Relaxed crystal structures

CoNi3Si8 (Pm-3m), relaxed in r2SCAN:
{"group": "Pm-3m", "cell": {"a": 5.351}, "sites": [["Co", "1a", 0, 0, 0], ["Ni", "3c", 0, 0.5, 0.5], ["Si", "8g", 0.2481, 0.2481, 0.2481]]}

La4CoNi (P21/m), relaxed in r2SCAN:
{"group": "P2_1/m", "cell": {"a": 5.155, "b": 8.647, "c": 7.871, "beta": 94.23}, "sites": [["La", "2e", 0.0171, 0.25, 0.0522], ["La", "2e", 0.9406, 0.25, 0.4879], ["La", "4f", 0.4825, 0.0404, 0.7611], ["Co", "2e", 0.542, 0.25, 0.1217], ["Ni", "2e", 0.4299, 0.25, 0.4264]]}

La4CoNi (Pmc21), relaxed in r2SCAN:
{"group": "Pmc2_1", "cell": {"a": 5.459, "b": 8.403, "c": 7.025}, "sites": [["Co", "2a", 0, 0.7954, 0.25], ["La", "2a", 0, 0.8591, 0.8761], ["La", "2a", 0, 0.596, 0.4718], ["Ni", "2b", 0.5, 0.7038, 0.7554], ["La", "2b", 0.5, 0.6362, 0.1218], ["La", "2b", 0.5, 0.9173, 0.5048]]}

Pr4CoNi (Pmc21), relaxed in r2SCAN:
{"group": "Pmc2_1", "cell": {"a": 5.051, "b": 8.789, "c": 7.127}, "sites": [["Co", "2a", 0, 0.8203, 0.25], ["Pr", "2a", 0, 0.8506, 0.8523], ["Pr", "2a", 0, 0.5872, 0.4787], ["Ni", "2b", 0.5, 0.6709, 0.7343], ["Pr", "2b", 0.5, 0.6538, 0.1225], ["Pr", "2b", 0.5, 0.9083, 0.4964]]}

VCo2Ni (R-3m), relaxed in PBEsol:
{"group": "R-3m", "cell": {"a": 4.944, "c": 17.94}, "sites": [["V", "3a", 0, 0, 0], ["V", "6c", 0, 0, 0.2154], ["Co", "18h", 0.163, 0.837, 0.556], ["Ni", "9e", 0.5, 0, 0]]}

LaCoNiAs2 (P4/nmm), relaxed in r2SCAN:
{"group": "P4/nmm", "origin": 2, "cell": {"a": 4.219, "c": 9.413}, "sites": [["La", "2c", 0.25, 0.25, 0.2497], ["Co", "2c", 0.25, 0.25, 0.6105], ["Ni", "2a", 0.75, 0.25, 0], ["As", "2b", 0.75, 0.25, 0.5], ["As", "2c", 0.25, 0.25, 0.8661]]}

LaCoNiAs2 (I-4m2), relaxed in r2SCAN:
{"group": "I-4m2", "cell": {"a": 4.005, "c": 11.006}, "sites": [["La", "2a", 0, 0, 0], ["Co", "2c", 0, 0.5, 0.25], ["Ni", "2d", 0, 0.5, 0.75], ["As", "4e", 0, 0, 0.3618]]}

LaCoNiAs2 (I-4m2), no spin, relaxed in r2SCAN:
{"group": "I-4m2", "cell": {"a": 4.023, "c": 10.805}, "sites": [["La", "2a", 0, 0, 0], ["Co", "2c", 0, 0.5, 0.25], ["Ni", "2d", 0, 0.5, 0.75], ["As", "4e", 0, 0, 0.358]]}

Co4Ni7Cu (P-3m1), relaxed in r2SCAN:
{"group": "P-3m1", "cell": {"a": 2.458, "c": 24.39}, "sites": [["Co", "2d", "1/3", "2/3", 0.0833], ["Co", "2d", "1/3", "2/3", 0.3324], ["Ni", "1a", 0, 0, 0], ["Ni", "2c", 0, 0, 0.2495], ["Ni", "2d", "1/3", "2/3", 0.5853], ["Ni", "2d", "1/3", "2/3", 0.8339], ["Cu", "1b", 0, 0, 0.5]]}
